Relaxed structures from a DFT study of the intrinsic stacking fault on (111) in a random zinc-blende InP0.5As0.5 alloy

They can include metastable forms and reference structures, such as a clean host or a free molecule. Learned potentials proposed many of the starting structures, and made any amorphous part.

The alloy (36 As, 72 In and 36 P atoms), relaxed in r2SCAN:
144
Lattice="12.7432 -7.3573 0 0 14.7145 0 -2.1239 1.2262 20.8284" pbc="T T T"
In 0.033 2.384 0.432
In 4.295 2.479 0.426
In 6.375 6.137 0.369
In 2.131 6.166 0.42
In 4.186 9.791 0.396
In 2.064 13.45 0.432
In 6.367 -1.242 0.502
In 10.682 -1.202 0.482
In 8.448 2.496 0.472
In 10.617 6.189 0.485
In 0.031 9.797 0.451
In 8.5 9.755 0.505
P 8.515 2.453 3.039
As 6.426 6.139 3.019
P -0.022 9.807 3.035
As 4.239 9.834 3.043
P 8.508 -4.891 3.086
P 6.398 -1.237 3.067
P 10.595 -1.218 3.055
As -0.025 2.434 3.076
As 4.27 2.445 3.065
As 2.093 6.132 3.055
P 10.62 6.144 3.062
As 2.098 13.465 3.074
In 10.619 3.692 3.839
In 6.411 -3.659 3.927
In 10.585 -3.639 3.94
In 4.293 -0.047 3.915
In 8.492 0.019 3.852
In 6.439 3.661 3.914
In -0.072 7.385 3.89
In 4.261 7.352 3.896
In 8.558 7.4 3.94
In 2.115 3.664 3.984
In 2.059 10.991 3.971
In -0.047 14.684 3.994
P 6.384 -3.683 6.499
P 10.626 -3.708 6.521
As 4.227 -0.017 6.548
As 8.481 -0.029 6.49
P 2.081 3.662 6.549
As 6.371 3.696 6.543
As 10.644 3.714 6.483
As -0.012 7.336 6.521
As 4.262 7.373 6.518
P 8.542 7.397 6.51
P 2.115 11.053 6.54
P -0.017 14.722 6.56
In 6.442 8.608 7.332
In 10.633 -6.127 7.408
In 8.511 -2.52 7.358
In 2.068 1.241 7.402
In 6.372 1.221 7.443
In 10.597 1.238 7.386
In -0.024 4.852 7.42
In 4.174 4.889 7.381
In 8.513 4.983 7.373
In 2.114 8.632 7.368
In 4.261 12.196 7.382
In 0.042 12.303 7.417
P 10.668 -6.125 9.99
As 8.511 -2.469 9.994
P 4.233 -2.44 9.952
P 2.103 1.217 9.972
P 6.353 1.211 10.004
As 10.599 1.231 10.014
P -0.002 4.858 10.001
As 4.211 4.878 10.011
As 8.534 4.916 10.006
As 2.111 8.585 9.996
As 6.401 8.605 9.967
P 0.01 12.306 9.987
In 2.131 -1.215 10.79
In 6.328 -1.223 10.806
In 4.225 2.377 10.826
In -0.01 9.889 10.834
In 4.254 9.867 10.828
In 8.571 -4.948 10.888
In 10.678 -1.255 10.884
In 0.022 2.436 10.872
In 8.428 2.433 10.9
In 2.055 6.1 10.907
In 6.367 6.132 10.857
In 10.68 6.182 10.887
P 8.548 -4.925 13.45
As 2.1 -1.195 13.437
As 6.397 -1.226 13.442
P -0.009 2.454 13.447
P 10.649 -1.242 13.453
As 4.234 2.449 13.463
P 8.49 2.463 13.464
P 2.071 6.11 13.48
As 6.388 6.131 13.489
P 10.615 6.169 13.463
As -0.033 9.806 13.46
As 4.252 9.8 13.454
In 6.448 -3.722 14.285
In 10.63 -3.679 14.264
In -0.053 0.038 14.346
In 8.571 0.026 14.269
In 2.073 3.687 14.332
In 10.569 3.732 14.285
In 4.185 7.31 14.317
In 2.108 11.051 14.331
In 4.253 -0.012 14.381
In 6.4 3.647 14.365
In -0.016 7.321 14.356
In 8.538 7.393 14.359
As 10.651 -3.708 16.899
P -0.01 0.021 16.921
P 4.237 0.026 16.937
As 8.507 0.024 16.908
P 2.133 3.66 16.901
P 6.354 3.674 16.93
As 10.596 3.697 16.923
P 0.002 7.352 16.93
P 8.51 7.352 16.934
As 6.389 11.022 16.914
As 4.244 7.331 16.955
As 2.109 11.054 16.957
In 2.107 1.228 17.74
In 0.059 4.915 17.741
In 4.265 -2.396 17.783
In 8.522 -2.45 17.794
In 10.663 1.216 17.839
In 6.336 1.254 17.776
In 4.237 4.834 17.797
In 8.431 4.925 17.782
In 10.619 8.529 17.822
In 2.083 8.562 17.834
In 6.423 8.556 17.839
In -0.026 12.332 17.818
As 8.51 -2.466 20.432
As 2.105 1.213 20.388
As 6.379 1.237 20.421
P 10.645 1.244 20.417
As 0.016 4.914 20.373
P 4.251 4.919 20.377
As 8.491 4.932 20.425
P 2.116 8.581 20.403
P 6.383 8.577 20.418
P 10.604 8.554 20.398
As 4.249 12.236 20.419
P -0.026 12.259 20.392

The alloy (36 As, 72 In and 36 P atoms), relaxed in r2SCAN:
144
Lattice="12.7432 -7.3573 0 0 14.7145 0 0 -2.4524 20.828" pbc="T T T"
In 6.364 -1.235 0.446
In 4.299 2.469 0.419
In 8.458 2.501 0.425
In 6.36 6.137 0.377
In 4.18 9.782 0.405
In 2.071 13.453 0.435
In 10.686 -1.192 0.466
In 0.028 2.379 0.476
In 2.136 6.176 0.485
In 10.616 6.185 0.501
In 8.492 9.742 0.477
In 0.031 9.808 0.461
P 8.522 -4.928 3.048
P 10.662 -1.229 3.036
As 6.373 6.158 3.031
P 0.004 9.81 3.045
P 12.719 -4.92 3.051
As 2.084 -1.237 3.08
As 6.384 -1.238 3.08
As 4.23 2.449 3.055
As 8.543 2.468 3.059
P 2.1 6.135 3.059
P 10.633 6.167 3.083
As 4.218 9.786 3.055
In 10.619 -3.671 3.836
In 6.416 -3.737 3.903
In 8.57 -0.027 3.899
In 2.053 3.697 3.869
In 6.38 3.685 3.917
In 10.693 3.732 3.92
In 0.003 7.373 3.869
In 8.535 7.379 3.94
In 12.705 -7.318 3.972
In 4.232 -0.015 3.991
In 4.192 7.318 3.965
In 2.074 11.003 3.981
As 6.352 -3.701 6.54
As 10.603 -3.711 6.479
P 0.005 -0.03 6.543
As 8.497 0.012 6.532
As 2.112 3.654 6.507
As 6.383 3.699 6.534
P 10.672 3.722 6.497
As 0.025 7.393 6.503
P 4.243 7.375 6.536
P 8.508 7.353 6.508
P 4.202 -0.018 6.554
P 2.107 11.043 6.55
In 8.572 4.929 7.332
In 10.632 -6.195 7.365
In 8.496 -2.461 7.439
In 4.194 -2.442 7.397
In 12.72 -2.448 7.382
In 2.101 1.177 7.427
In 6.301 1.207 7.375
In 10.631 1.309 7.37
In 4.23 4.956 7.369
In 6.384 8.519 7.388
In 2.171 8.627 7.416
In 0.016 12.261 7.413
As 10.632 -6.143 9.999
P 4.225 -2.46 9.968
P 8.474 -2.465 10.001
As 12.72 -2.448 10.01
P 2.12 1.184 10.006
As 6.335 1.203 10.007
As 10.653 1.242 10.003
As 4.23 4.911 9.996
As 8.526 4.93 9.967
P 2.134 8.631 9.986
P 6.355 8.601 9.956
P 0.048 12.269 9.993
In 8.45 -4.898 10.811
In 6.346 -1.299 10.825
In 2.109 6.213 10.831
In 6.377 6.191 10.826
In 4.252 9.824 10.793
In 2.146 -1.242 10.871
In 10.549 -1.243 10.895
In 0.057 2.427 10.888
In 4.179 2.425 10.906
In 8.488 2.457 10.858
In 10.696 6.092 10.89
In 0.059 9.86 10.885
As 8.525 -4.907 13.445
P 2.117 -1.228 13.447
As 4.222 9.837 13.439
As 6.356 -1.23 13.463
P 10.616 -1.219 13.46
P 0.033 2.431 13.456
P 4.198 2.43 13.479
As 8.513 2.452 13.49
P 12.739 2.484 13.461
As 2.091 6.12 13.458
As 6.379 6.12 13.452
P 10.676 6.111 13.452
In 10.7 -3.655 14.271
In 0.016 -0.004 14.27
In 4.194 0.009 14.335
In 12.694 0.047 14.285
In 6.309 3.631 14.316
In 8.575 7.311 14.289
In 4.231 7.367 14.328
In 2.068 11.07 14.346
In 6.377 -3.693 14.376
In 8.524 -0.033 14.36
In 2.11 3.638 14.358
In 10.665 3.714 14.357
P 6.359 -3.654 16.93
As 10.641 -3.655 16.909
As 0.036 -0.028 16.906
P 4.247 -0.01 16.903
P 8.478 0.001 16.925
As 12.724 0.016 16.922
P 2.124 3.67 16.934
P 10.636 3.679 16.931
As 8.515 7.341 16.919
P 2.106 11.058 16.92
As 6.362 3.656 16.954
As 4.226 7.371 16.954
In 4.226 -2.447 17.72
In 10.649 -6.13 17.8
In 8.464 -2.425 17.754
In 2.177 1.241 17.77
In 6.357 1.158 17.791
In 10.561 1.251 17.769
In 4.199 4.881 17.838
In 8.545 4.871 17.838
In 12.741 4.856 17.835
In 6.383 8.634 17.773
In 2.099 8.656 17.821
In 0.052 4.896 17.851
As 10.637 -6.146 20.439
As 4.22 -2.463 20.362
As 8.511 -2.44 20.393
As 2.132 1.245 20.41
P 6.369 1.244 20.37
As 10.628 1.263 20.409
P 0.043 4.928 20.433
P 4.229 4.898 20.408
P 8.503 4.88 20.417
P 12.727 4.879 20.415
As 6.363 8.549 20.408
P 2.1 8.583 20.397

The alloy (36 As, 72 In and 36 P atoms), relaxed in r2SCAN:
144
Lattice="12.7432 -7.3573 0 0 14.7145 0 2.1239 1.2262 20.8284" pbc="T T T"
In 12.771 2.441 0.436
In 4.298 2.476 0.442
In 8.441 2.496 0.429
In 6.363 6.122 0.366
In 10.623 6.184 0.414
In 8.492 9.752 0.424
In 12.778 -4.962 0.5
In 6.361 -1.24 0.46
In 10.682 -1.199 0.478
In 2.127 6.167 0.484
In 4.194 9.787 0.454
In 2.078 13.468 0.487
P 10.657 -1.229 3.05
P 12.776 2.441 3.014
As 6.341 6.123 3.017
P 4.211 9.803 3.037
P 12.766 -4.893 3.083
As 6.354 -1.246 3.095
As 4.226 2.449 3.083
As 8.497 2.45 3.066
P 2.09 6.137 3.056
As 10.676 6.15 3.052
As 8.498 9.827 3.063
P 2.117 13.486 3.064
In 10.671 -3.653 3.921
In 8.552 -0.042 3.914
In 12.742 0.021 3.864
In 2.089 3.722 3.948
In 10.691 3.651 3.882
In 8.496 7.344 3.906
In 4.178 7.376 3.872
In 2.117 11.04 3.858
In 4.196 -0.028 3.979
In 6.359 3.677 4.004
In 12.814 7.404 3.953
In 6.304 10.986 3.959
P 10.636 -3.68 6.494
P 4.228 0.01 6.55
As 8.482 -0.016 6.548
As 12.729 -0.028 6.499
P 2.131 3.651 6.528
As 10.621 3.69 6.519
As 4.239 7.332 6.508
As 8.505 7.369 6.525
P 12.793 7.398 6.52
As 2.146 11.069 6.496
P 6.362 11.051 6.533
P 6.33 3.666 6.563
In 10.688 8.611 7.328
In 8.508 -2.519 7.376
In 12.759 -2.52 7.363
In 2.14 1.232 7.414
In 6.317 1.238 7.395
In 10.622 1.226 7.449
In 4.222 4.855 7.426
In 8.431 4.884 7.382
In 12.753 4.98 7.373
In 2.107 8.59 7.386
In 6.357 8.632 7.369
In 4.291 12.305 7.412
P 8.477 -2.44 9.947
As 12.756 -2.469 9.998
P 2.17 1.231 9.994
P 6.347 1.215 9.967
P 10.597 1.214 10.008
P 4.24 4.858 10.005
As 8.459 4.878 10.012
As 12.775 4.916 10.006
As 2.1 8.586 10.014
As 6.354 8.585 9.996
As 10.644 8.607 9.964
P 4.255 12.306 9.983
In 6.375 -1.216 10.789
In 10.571 -1.223 10.805
In 8.467 2.376 10.826
In 4.233 9.889 10.831
In 8.498 9.869 10.828
In 12.815 -4.948 10.889
In 4.269 2.434 10.871
In 12.675 2.433 10.902
In 2.18 6.103 10.888
In 6.3 6.1 10.903
In 10.612 6.136 10.862
In 2.181 13.537 10.885
As 6.35 -1.198 13.436
As 10.648 -1.224 13.44
P 4.242 2.45 13.447
P 12.801 -4.923 13.451
As 8.479 2.451 13.462
P 12.746 2.465 13.466
P 2.159 6.114 13.457
P 6.321 6.109 13.476
As 10.64 6.137 13.494
As 4.218 9.801 13.457
As 8.505 9.804 13.454
P 2.124 13.523 13.462
In 10.701 -3.718 14.289
In 4.197 0.033 14.347
In 12.823 0.027 14.267
In 2.142 3.677 14.263
In 6.318 3.688 14.334
In 8.429 7.313 14.313
In 6.354 11.048 14.329
In 2.083 11.087 14.291
In 8.501 -0.011 14.378
In 10.648 3.647 14.355
In 4.237 7.319 14.361
In 12.795 7.396 14.362
As 10.638 -3.689 16.918
P 4.236 0.018 16.923
P 8.477 0.027 16.933
As 12.76 0.023 16.905
As 2.164 3.651 16.899
P 6.368 3.663 16.903
P 10.597 3.672 16.918
P 4.251 7.35 16.938
P 12.768 7.357 16.937
As 2.116 11.053 16.93
As 8.476 7.332 16.951
As 6.344 11.047 16.956
In 6.347 1.232 17.735
In 12.78 -2.451 17.793
In 8.498 -2.4 17.766
In 2.136 1.183 17.835
In 10.585 1.249 17.759
In 8.478 4.832 17.782
In 4.302 4.919 17.769
In 12.681 4.919 17.756
In 10.662 8.547 17.816
In 2.173 8.57 17.846
In 4.23 12.339 17.848
In 6.321 8.565 17.856
As 8.474 -2.481 20.398
As 12.774 -2.466 20.431
P 2.132 1.217 20.415
As 6.343 1.222 20.383
As 10.631 1.232 20.401
As 4.262 4.921 20.409
P 8.485 4.914 20.359
As 12.74 4.921 20.391
P 2.16 8.596 20.426
P 6.351 8.583 20.43
P 10.616 8.56 20.389
P 4.235 12.273 20.431

The alloy (36 As, 72 In and 36 P atoms), relaxed in r2SCAN:
144
Lattice="12.7432 -7.3573 0 0 14.7145 0 0 -2.4524 20.8279" pbc="T T T"
In 2.057 1.202 0.402
In 6.349 1.286 0.419
In 4.288 4.94 0.397
In 8.456 4.912 0.401
In 6.379 8.519 0.381
In 4.193 12.242 0.423
In 8.49 -2.454 0.482
In 10.682 1.218 0.455
In 0.015 4.965 0.462
In 10.615 8.5 0.476
In 2.147 8.603 0.457
In 0.041 12.276 0.485
P 8.533 -2.449 3.044
P 12.718 -2.425 3.029
As 2.069 1.21 3.043
P 10.66 1.215 3.032
As 4.224 4.946 3.037
As 8.533 4.907 3.042
P 2.11 8.604 3.042
As 6.385 8.588 3.032
P 10.635 -6.15 3.057
As 4.225 -2.462 3.064
As 6.378 1.211 3.054
P 0.006 12.246 3.066
In 10.632 -3.692 3.84
In 6.43 -3.638 3.898
In 8.569 -0.022 3.873
In 10.678 3.633 3.912
In 2.055 3.704 3.878
In 6.369 3.696 3.915
In 0.017 7.358 3.863
In 12.692 -7.412 3.963
In 4.218 0.005 3.978
In 4.204 7.421 3.959
In 8.539 7.382 3.953
In 2.077 11.009 3.961
As 6.356 -3.68 6.541
As 10.609 -3.719 6.489
P 0.002 -0.054 6.542
P 4.198 -0.014 6.549
As 8.492 0.014 6.517
As 2.114 3.654 6.518
As 6.378 3.702 6.537
P 10.664 3.7 6.496
As 0.03 7.388 6.506
P 4.245 7.401 6.537
P 8.511 7.352 6.524
P 2.108 11.044 6.541
In 8.572 4.922 7.333
In 10.639 -6.204 7.37
In 8.504 -2.454 7.439
In 12.722 -2.45 7.39
In 4.191 -2.436 7.396
In 2.095 1.17 7.422
In 6.297 1.207 7.372
In 10.629 1.293 7.375
In 4.229 4.972 7.36
In 6.39 8.535 7.386
In 2.168 8.634 7.421
In 0.009 12.242 7.411
As 10.636 -6.149 10.004
P 4.222 -2.46 9.967
P 8.477 -2.464 10.001
As 12.721 -2.451 10.018
P 2.117 1.179 10.003
As 6.334 1.2 10.003
As 10.652 1.233 10.008
As 4.232 4.915 9.989
As 8.526 4.924 9.969
P 2.134 8.631 9.989
P 6.357 8.606 9.955
P 0.046 12.259 9.992
In 8.454 -4.897 10.809
In 6.346 -1.301 10.821
In 2.111 6.213 10.832
In 6.378 6.194 10.824
In 4.253 9.825 10.794
In 2.142 -1.245 10.871
In 10.551 -1.248 10.906
In 0.059 2.423 10.893
In 4.176 2.426 10.894
In 8.487 2.452 10.859
In 10.695 6.085 10.891
In 0.056 9.855 10.889
As 8.526 -4.901 13.444
P 2.114 -1.226 13.448
As 4.224 9.844 13.44
As 6.356 -1.224 13.458
P 10.617 -1.216 13.47
P 0.033 2.433 13.461
P 4.196 2.436 13.468
As 8.511 2.454 13.49
P 12.739 2.485 13.463
As 2.095 6.127 13.458
As 6.378 6.128 13.451
P 10.675 6.111 13.453
In 10.7 -3.654 14.278
In 0.013 -0.004 14.274
In 4.194 0.014 14.325
In 12.699 0.049 14.288
In 6.306 3.636 14.311
In 8.575 7.317 14.289
In 4.232 7.375 14.332
In 2.068 11.071 14.346
In 6.38 -3.686 14.375
In 8.523 -0.031 14.363
In 2.112 3.643 14.356
In 10.664 3.712 14.357
As 10.641 -3.662 16.918
P 6.359 -3.646 16.929
As 0.031 -0.039 16.91
P 4.248 -0.008 16.895
P 8.474 -0.005 16.929
As 12.734 0.01 16.925
P 2.13 3.673 16.932
As 6.357 3.653 16.949
P 10.633 3.664 16.93
As 8.512 7.339 16.919
P 2.106 11.051 16.922
As 4.228 7.377 16.96
In 4.222 -2.442 17.71
In 2.174 1.24 17.749
In 10.646 -6.137 17.803
In 8.467 -2.428 17.76
In 6.355 1.159 17.789
In 10.565 1.233 17.762
In 12.736 4.84 17.829
In 0.055 4.891 17.846
In 4.204 4.889 17.835
In 8.541 4.864 17.82
In 6.385 8.646 17.768
In 2.101 8.655 17.836
As 4.225 -2.449 20.344
As 10.637 -6.161 20.436
As 8.505 -2.434 20.396
As 2.132 1.242 20.378
P 6.364 1.243 20.363
As 10.633 1.243 20.395
P 0.048 4.928 20.42
P 4.231 4.915 20.398
P 8.505 4.881 20.388
P 12.718 4.867 20.402
P 2.101 8.58 20.41
As 6.362 8.569 20.394

The alloy (36 As, 72 In and 36 P atoms), relaxed in r2SCAN:
144
Lattice="12.7432 -7.3573 0 0 14.7145 0 2.1239 1.2262 20.8286" pbc="T T T"
In 2.063 1.208 0.414
In 10.678 1.208 0.436
In 6.352 1.292 0.435
In 4.287 4.921 0.401
In 8.439 4.904 0.392
In 6.375 8.53 0.368
In 2.138 8.597 0.432
In 4.206 12.245 0.416
In 8.491 -2.46 0.516
In 12.762 -2.402 0.491
In 12.781 4.926 0.464
In 10.62 8.513 0.47
P 10.656 1.201 3.009
As 4.227 4.913 3.044
As 8.499 4.889 3.032
P 12.739 4.899 3.04
P 2.094 8.592 3.009
As 6.378 8.61 3.015
P 10.643 8.584 3.048
P 8.536 -2.455 3.085
P 12.731 -2.443 3.066
As 2.083 1.222 3.059
As 6.385 1.225 3.074
As 4.246 12.262 3.056
In 10.638 -3.69 3.905
In 8.572 -0.016 3.889
In 12.748 -0.002 3.858
In 10.664 3.625 3.851
In 12.695 7.312 3.945
In 4.198 7.405 3.886
In 8.539 7.38 3.877
In 2.081 11.01 3.879
In 4.231 0.009 3.988
In 2.069 3.701 3.957
In 6.359 3.692 4.002
In 6.426 11.078 3.953
P 10.634 -3.694 6.491
As 8.484 -0.007 6.535
As 12.732 -0.033 6.501
P 2.129 3.641 6.538
As 10.609 3.684 6.501
As 4.237 7.342 6.525
As 8.51 7.38 6.508
P 12.769 7.377 6.52
As 2.14 11.064 6.518
P 6.388 11.073 6.532
P 4.238 0.018 6.56
P 6.324 3.668 6.567
In 10.683 8.606 7.347
In 8.527 -2.506 7.385
In 12.755 -2.527 7.357
In 2.128 1.216 7.399
In 6.325 1.245 7.406
In 10.623 1.226 7.444
In 4.219 4.858 7.429
In 8.428 4.892 7.368
In 12.737 4.966 7.382
In 2.102 8.587 7.407
In 6.366 8.647 7.354
In 4.299 12.307 7.4
As 12.756 -2.47 9.994
P 8.485 -2.431 9.954
P 2.167 1.226 9.984
P 6.352 1.219 9.975
P 10.6 1.215 10.005
P 4.242 4.86 10.008
As 8.461 4.884 10
As 12.771 4.912 10.013
As 2.103 8.585 10.031
As 6.361 8.593 9.985
As 10.644 8.608 9.979
P 4.26 12.308 9.975
In 6.377 -1.214 10.79
In 10.579 -1.218 10.811
In 8.473 2.384 10.823
In 4.24 9.893 10.829
In 8.499 9.876 10.832
In 12.819 -4.948 10.89
In 4.264 2.433 10.868
In 12.674 2.431 10.911
In 2.178 6.098 10.893
In 6.303 6.107 10.895
In 10.609 6.134 10.866
In 2.183 13.534 10.879
As 6.346 -1.198 13.437
As 10.648 -1.227 13.445
P 4.234 2.449 13.445
P 12.797 -4.928 13.451
As 8.478 2.454 13.459
P 12.74 2.459 13.474
P 2.153 6.109 13.461
P 6.32 6.112 13.468
As 10.633 6.129 13.496
As 4.219 9.803 13.456
As 8.5 9.805 13.458
P 2.119 13.518 13.457
In 10.7 -3.722 14.291
In 4.191 0.033 14.344
In 12.821 0.022 14.278
In 2.134 3.673 14.274
In 6.313 3.69 14.323
In 8.429 7.313 14.313
In 2.08 11.083 14.289
In 6.354 11.05 14.34
In 8.5 -0.009 14.371
In 10.646 3.643 14.367
In 4.234 7.32 14.352
In 12.789 7.388 14.356
As 10.642 -3.694 16.921
P 4.233 0.02 16.921
P 8.481 0.038 16.925
As 12.762 0.021 16.917
As 2.154 3.646 16.911
P 6.369 3.673 16.892
P 10.6 3.673 16.932
P 12.762 7.346 16.93
P 4.257 7.354 16.927
As 2.119 11.048 16.927
As 8.486 7.334 16.951
As 6.357 11.057 16.967
In 6.346 1.242 17.715
In 4.297 4.923 17.748
In 8.516 -2.384 17.762
In 12.771 -2.449 17.808
In 2.122 1.169 17.827
In 10.586 1.249 17.767
In 8.477 4.837 17.78
In 12.69 4.914 17.761
In 10.67 8.544 17.825
In 2.179 8.566 17.842
In 6.331 8.565 17.839
In 4.229 12.338 17.836
As 8.496 -2.459 20.386
As 12.76 -2.471 20.443
P 2.104 1.199 20.4
As 6.352 1.235 20.351
As 10.619 1.233 20.405
As 4.251 4.92 20.378
P 8.481 4.914 20.352
As 12.75 4.919 20.392
P 2.167 8.59 20.415
P 6.356 8.581 20.403
P 10.631 8.559 20.394
P 4.23 12.262 20.409

The alloy (36 As, 72 In and 36 P atoms), relaxed in r2SCAN:
144
Lattice="12.7432 -7.3573 0 0 14.7145 0 -2.1239 1.2262 20.8279" pbc="T T T"
In 2.054 1.211 0.411
In 10.681 1.209 0.44
In 6.358 1.289 0.402
In 4.282 4.924 0.395
In 8.449 4.916 0.392
In 6.386 8.525 0.376
In 2.136 8.604 0.446
In 4.2 12.234 0.42
In 8.496 -2.466 0.516
In 0.015 4.956 0.484
In 10.616 8.509 0.483
In 0.046 12.283 0.475
As 6.391 1.222 3.033
P 10.659 1.203 3.013
As 4.215 4.916 3.036
As 8.518 4.912 3.033
P 2.089 8.609 3.027
As 6.4 8.597 3.025
P 10.636 -6.136 3.065
P 8.544 -2.465 3.086
As 2.064 1.226 3.054
P -0.025 4.916 3.057
As 4.234 12.243 3.06
P 0.01 12.258 3.054
In 10.674 3.631 3.849
In 10.645 -3.699 3.924
In 6.427 -3.643 3.94
In 4.231 0.011 3.923
In 8.566 -0.019 3.866
In 6.37 3.692 3.934
In 0.006 7.348 3.864
In 4.201 7.414 3.87
In 2.05 3.706 3.95
In 8.551 7.383 3.954
In 2.075 11.015 3.951
In -0.057 14.668 3.966
P 6.389 -3.681 6.515
P 10.64 -3.726 6.515
As 8.492 -0.034 6.507
P 2.068 3.667 6.529
As 10.649 3.703 6.496
As 0.002 7.33 6.509
As 4.248 7.389 6.503
P 8.54 7.395 6.526
P 2.119 11.06 6.532
P -0.018 14.718 6.544
As 4.22 -0.005 6.56
As 6.353 3.701 6.563
In 6.434 8.607 7.334
In 10.637 -6.138 7.413
In 8.526 -2.53 7.355
In 6.375 1.221 7.445
In 10.612 1.228 7.394
In 2.058 1.25 7.398
In -0.024 4.851 7.425
In 4.152 4.903 7.372
In 8.511 4.976 7.372
In 2.11 8.643 7.374
In 4.262 12.204 7.382
In 0.045 12.303 7.414
P 10.667 -6.129 9.994
As 8.515 -2.473 9.993
P 4.231 -2.434 9.952
P 2.095 1.223 9.969
P 6.352 1.212 10.005
As 10.604 1.227 10.021
P -0.006 4.859 10.004
As 4.201 4.886 10.003
As 8.531 4.913 10.006
As 2.108 8.592 10
As 6.395 8.605 9.969
P 0.011 12.31 9.984
In 2.129 -1.209 10.791
In 6.331 -1.224 10.803
In 4.221 2.382 10.817
In -0.011 9.894 10.837
In 4.252 9.874 10.832
In 10.677 -1.257 10.892
In 0.017 2.437 10.877
In 8.43 2.43 10.902
In 2.049 6.105 10.906
In 6.362 6.13 10.855
In 10.679 6.178 10.886
In 8.569 9.764 10.887
P 8.551 -4.929 13.449
As 2.101 -1.196 13.438
As 6.404 -1.227 13.44
P 10.655 -1.248 13.46
P -0.009 2.451 13.452
As 4.234 2.453 13.456
P 8.497 2.459 13.467
P 2.074 6.111 13.476
As 6.389 6.128 13.487
P 10.618 6.161 13.461
As -0.026 9.804 13.462
As 4.257 9.804 13.457
In 6.455 -3.721 14.289
In 10.631 -3.684 14.272
In -0.054 0.033 14.346
In 8.577 0.021 14.273
In 2.071 3.689 14.329
In 10.576 3.725 14.29
In 4.185 7.313 14.312
In 2.111 11.052 14.338
In 4.256 -0.009 14.371
In 6.402 3.643 14.363
In -0.011 7.321 14.358
In 8.542 7.388 14.354
As 10.644 -3.713 16.909
P -0.021 0.019 16.922
P 4.23 0.037 16.926
As 8.514 0.019 16.912
P 2.121 3.671 16.897
P 6.349 3.673 16.93
As 10.607 3.689 16.928
As 4.234 7.338 16.949
P 8.509 7.345 16.928
P 0.007 7.355 16.932
As 6.389 11.023 16.919
As 2.106 11.058 16.966
In 2.094 1.238 17.717
In 0.045 4.921 17.744
In 8.52 -2.451 17.807
In 4.264 -2.383 17.767
In 6.34 1.248 17.76
In 10.672 1.209 17.845
In 4.229 4.842 17.78
In 8.438 4.915 17.765
In 6.42 8.547 17.818
In 10.61 8.524 17.829
In 2.081 8.568 17.845
In -0.024 12.337 17.831
As 8.514 -2.478 20.441
As 2.098 1.229 20.354
As 6.381 1.227 20.397
As 0.001 4.92 20.372
P 4.239 4.923 20.351
As 8.508 4.921 20.397
P -2.078 8.593 20.418
P 2.109 8.589 20.41
P 6.387 8.564 20.386
P 10.594 8.553 20.402
P -0.021 12.26 20.403
As 4.249 12.252 20.393
